Relaxed structures: R-3m CuRhO2(01-12) on P42/mnm TiO2(100)

3 cells of CuRhO2(01-12) on 4 of TiO2(100), with [01-1-1] along [001]; the film is strained by −0.4% and −0.8% in the plane and +0.8% along its normal. The learned potential PET-MAD placed the film on the substrate, for up to three pairs of terminations. DFT then relaxed up to 6 Å on each side of the interface, with the rest of the substrate held and the rest of the film rigid, and the same atoms of each slab alone.

The interface (27 Cu, 118 O, 27 Rh and 32 Ti atoms), relaxed in r2SCAN+rVV10:
204
Lattice="5.9148 0 0 0 9.175 0 0 0 53.76" pbc="T T F"
O 2.956 1.715 6.534
O 5.913 1.715 6.534
O 2.956 6.302 6.534
O 5.913 6.302 6.534
Ti 1.475 2.211 7.509
Ti 4.433 2.211 7.509
Ti 1.475 6.798 7.509
Ti 4.433 6.798 7.509
O 0.003 3.413 8.291
O 2.96 3.413 8.291
O 0.003 8 8.291
O 2.96 8 8.291
O 1.48 1.005 8.877
O 4.437 1.005 8.877
O 1.48 5.592 8.877
O 4.437 5.592 8.877
Ti 2.948 4.555 9.751
Ti 5.905 4.555 9.751
Ti 2.948 9.142 9.751
Ti 5.905 9.142 9.751
O 1.478 3.74 10.646
O 4.436 3.74 10.646
O 1.478 8.327 10.646
O 4.436 8.327 10.646
O 0.001 1.45 11.16
O 2.958 1.45 11.16
O 0.001 6.037 11.16
O 2.958 6.037 11.16
Ti 1.479 2.294 12.064
Ti 4.436 2.294 12.064
Ti 1.479 6.881 12.064
Ti 4.436 6.881 12.064
O 0 3.192 12.962
O 2.957 3.192 12.962
O 0 7.779 12.962
O 2.957 7.779 12.962
O 1.479 0.898 13.46
O 4.436 0.898 13.46
O 1.479 5.485 13.46
O 4.436 5.485 13.46
Ti 0 0 14.358
Ti 2.957 0 14.358
Ti 0 4.588 14.358
Ti 2.957 4.588 14.358
O 1.479 3.689 15.256
O 4.436 3.689 15.256
O 1.479 8.277 15.256
O 4.436 8.277 15.256
O 0 1.396 15.754
O 2.957 1.396 15.754
O 0 5.983 15.754
O 2.957 5.983 15.754
Ti 1.479 2.294 16.652
Ti 4.436 2.294 16.652
Ti 1.479 6.881 16.652
Ti 4.436 6.881 16.652
O 0 3.192 17.55
O 2.957 3.192 17.55
O 0 7.779 17.55
O 2.957 7.779 17.55
O 1.479 0.898 18.048
O 4.436 0.898 18.048
O 1.479 5.485 18.048
O 4.436 5.485 18.048
Ti 0 0 18.946
Ti 2.957 0 18.946
Ti 0 4.588 18.946
Ti 2.957 4.588 18.946
O 1.488 8.289 19.784
O 4.418 8.28 19.787
O 1.487 3.707 19.857
O 4.428 3.69 19.851
O 2.958 6.02 20.323
O 5.894 1.346 20.443
O 2.953 1.402 20.446
O 5.905 5.967 20.378
Ti 4.49 2.225 21.243
Ti 1.527 6.902 21.226
Ti 4.424 6.889 21.163
Ti 1.634 2.377 21.433
O 5.911 7.941 21.909
O 5.912 3.289 22.09
O 2.957 7.914 22.067
O 2.947 3.33 22.234
O 1.497 5.762 22.688
O 4.366 5.763 22.7
O 4.399 1.069 22.835
O 1.51 1.103 22.915
Ti 5.874 4.676 23.243
Ti 0.003 9.071 23.308
Ti 3.018 9.017 23.666
Ti 3 4.813 23.834
O 1.343 8.142 24.255
O 4.575 8.231 24.285
O 1.297 4.121 24.414
O 4.584 4.131 24.474
O 2.947 6.038 25.513
O 2.917 0.132 25.736
O 2.903 2.984 25.933
Rh 1.739 7.671 26.168
Rh 1.661 1.556 26.285
Rh 1.739 4.533 26.287
Cu 4.628 6.184 26.313
Cu 4.609 3.06 26.506
Cu 4.606 9.141 26.471
O 0.493 6.143 26.773
O 0.482 9.107 26.841
O 0.469 3.092 26.904
O 2.179 1.49 28.211
O 2.187 7.598 28.184
O 2.194 4.614 28.268
Cu 3.964 1.499 28.681
Cu 3.935 7.622 28.725
Rh 0.983 3.049 28.835
Cu 3.941 4.591 28.792
Rh 0.956 6.114 28.792
Rh 0.976 9.14 28.801
O 5.67 1.506 29.37
O 5.666 4.568 29.383
O 5.647 7.64 29.372
O 1.428 3.037 30.806
O 1.428 6.095 30.806
O 1.428 9.154 30.806
Rh 0.2 1.511 31.37
Cu 3.158 3.035 31.364
Rh 0.2 4.57 31.37
Cu 3.158 6.094 31.364
Rh 0.2 7.628 31.37
Cu 3.158 9.152 31.364
O 4.886 3.043 31.932
O 4.886 6.101 31.932
O 4.886 9.16 31.932
O 0.643 1.508 33.366
O 0.643 4.566 33.366
O 0.643 7.624 33.366
Cu 2.373 1.506 33.924
Rh 5.329 3.041 33.929
Cu 2.373 4.565 33.924
Rh 5.329 6.099 33.929
Cu 2.373 7.623 33.924
Rh 5.329 9.157 33.929
O 4.1 1.514 34.492
O 4.1 4.572 34.492
O 4.1 7.63 34.492
O 5.772 3.037 35.926
O 5.772 6.095 35.926
O 5.772 9.154 35.926
Rh 4.544 1.511 36.489
Cu 1.588 3.035 36.484
Rh 4.544 4.57 36.489
Cu 1.588 6.094 36.484
Rh 4.544 7.628 36.489
Cu 1.588 9.152 36.484
O 3.315 3.043 37.052
O 3.315 6.101 37.052
O 3.315 9.16 37.052
O 4.987 1.508 38.486
O 4.987 4.566 38.486
O 4.987 7.624 38.486
Cu 0.802 1.506 39.044
Rh 3.759 3.041 39.049
Cu 0.802 4.565 39.044
Rh 3.759 6.099 39.049
Cu 0.802 7.623 39.044
Rh 3.759 9.157 39.049
O 2.53 1.514 39.612
O 2.53 4.572 39.612
O 2.53 7.63 39.612
O 4.202 3.037 41.045
O 4.202 6.095 41.045
O 4.202 9.154 41.045
Rh 2.973 1.511 41.609
Cu 0.017 3.035 41.604
Rh 2.973 4.57 41.609
Cu 0.017 6.094 41.604
Rh 2.973 7.628 41.609
Cu 0.017 9.152 41.604
O 1.744 3.043 42.172
O 1.744 6.101 42.172
O 1.744 9.16 42.172
O 3.409 1.51 43.613
O 3.409 4.569 43.613
O 3.409 7.627 43.613
Rh 2.187 3.039 44.179
Rh 2.187 6.098 44.179
Rh 2.187 9.156 44.179
Cu 5.117 1.509 44.27
Cu 5.117 4.567 44.27
Cu 5.117 7.626 44.27
O 0.972 1.51 44.756
O 0.972 4.568 44.756
O 0.972 7.626 44.756
O 2.646 3.036 46.166
O 2.646 6.094 46.166
O 2.646 9.153 46.166
Cu 4.433 3.033 46.526
Cu 4.433 6.091 46.526
Cu 4.433 9.15 46.526
Rh 1.35 1.507 46.717
Rh 1.35 4.565 46.717
Rh 1.35 7.624 46.717
O 0.18 3.036 47.215
O 0.18 6.095 47.215
O 0.18 9.153 47.215

The strained slab of R-3m CuRhO2(01-12) alone (27 Cu, 54 O and 27 Rh atoms), relaxed in r2SCAN+rVV10:
108
Lattice="5.9148 0 0 0 9.175 0 0 0 34.56" pbc="T T F"
O 2.94 0.017 6.587
O 2.94 3.076 6.587
O 2.94 6.134 6.587
Rh 1.767 1.547 7.063
Rh 1.767 4.605 7.063
Rh 1.767 7.663 7.063
Cu 4.607 0.018 7.254
Cu 4.607 3.076 7.254
Cu 4.607 6.134 7.254
O 0.475 0.018 7.613
O 0.475 3.076 7.613
O 0.475 6.134 7.613
O 2.15 1.546 9.02
O 2.15 4.604 9.02
O 2.15 7.662 9.02
Cu 3.927 1.546 9.481
Cu 3.927 4.604 9.481
Cu 3.927 7.662 9.481
Rh 0.936 0.017 9.59
Rh 0.936 3.075 9.59
Rh 0.936 6.133 9.59
O 5.63 1.546 10.158
O 5.63 4.604 10.158
O 5.63 7.662 10.158
O 1.384 0.013 11.595
O 1.384 3.071 11.595
O 1.384 6.13 11.595
Cu 3.114 0.012 12.153
Rh 0.155 1.546 12.159
Cu 3.114 3.07 12.153
Rh 0.155 4.604 12.159
Cu 3.114 6.128 12.153
Rh 0.155 7.662 12.159
O 4.841 0.019 12.722
O 4.841 3.077 12.722
O 4.841 6.136 12.722
O 0.598 1.542 14.155
O 0.598 4.601 14.155
O 0.598 7.659 14.155
Rh 5.285 0.017 14.719
Cu 2.328 1.541 14.713
Rh 5.285 3.075 14.719
Cu 2.328 4.599 14.713
Rh 5.285 6.133 14.719
Cu 2.328 7.657 14.713
O 4.056 1.548 15.282
O 4.056 4.606 15.282
O 4.056 7.665 15.282
O 5.728 0.013 16.715
O 5.728 3.071 16.715
O 5.728 6.13 16.715
Cu 1.543 0.012 17.273
Rh 4.499 1.546 17.279
Cu 1.543 3.07 17.273
Rh 4.499 4.604 17.279
Cu 1.543 6.128 17.273
Rh 4.499 7.662 17.279
O 3.271 0.019 17.841
O 3.271 3.077 17.841
O 3.271 6.136 17.841
O 4.942 1.542 19.275
O 4.942 4.601 19.275
O 4.942 7.659 19.275
Rh 3.714 0.017 19.839
Cu 0.758 1.541 19.833
Rh 3.714 3.075 19.839
Cu 0.758 4.599 19.833
Rh 3.714 6.133 19.839
Cu 0.758 7.657 19.833
O 2.485 1.548 20.401
O 2.485 4.606 20.401
O 2.485 7.665 20.401
O 4.157 0.013 21.835
O 4.157 3.071 21.835
O 4.157 6.13 21.835
Cu 5.887 0.012 22.393
Rh 2.929 1.546 22.399
Cu 5.887 3.07 22.393
Rh 2.929 4.604 22.399
Cu 5.887 6.128 22.393
Rh 2.929 7.662 22.399
O 1.7 0.019 22.961
O 1.7 3.077 22.961
O 1.7 6.136 22.961
O 3.364 1.545 24.402
O 3.364 4.603 24.402
O 3.364 7.661 24.402
Rh 2.143 0.015 24.968
Rh 2.143 3.074 24.968
Rh 2.143 6.132 24.968
Cu 5.072 1.544 25.06
Cu 5.072 4.602 25.06
Cu 5.072 7.66 25.06
O 0.927 1.544 25.545
O 0.927 4.602 25.545
O 0.927 7.661 25.545
O 2.601 0.012 26.955
O 2.601 3.071 26.955
O 2.601 6.129 26.955
Cu 4.389 0.009 27.315
Cu 4.389 3.067 27.315
Cu 4.389 6.126 27.315
Rh 1.305 1.542 27.506
Rh 1.305 4.6 27.506
Rh 1.305 7.658 27.506
O 0.135 0.013 28.005
O 0.135 3.071 28.005
O 0.135 6.129 28.005
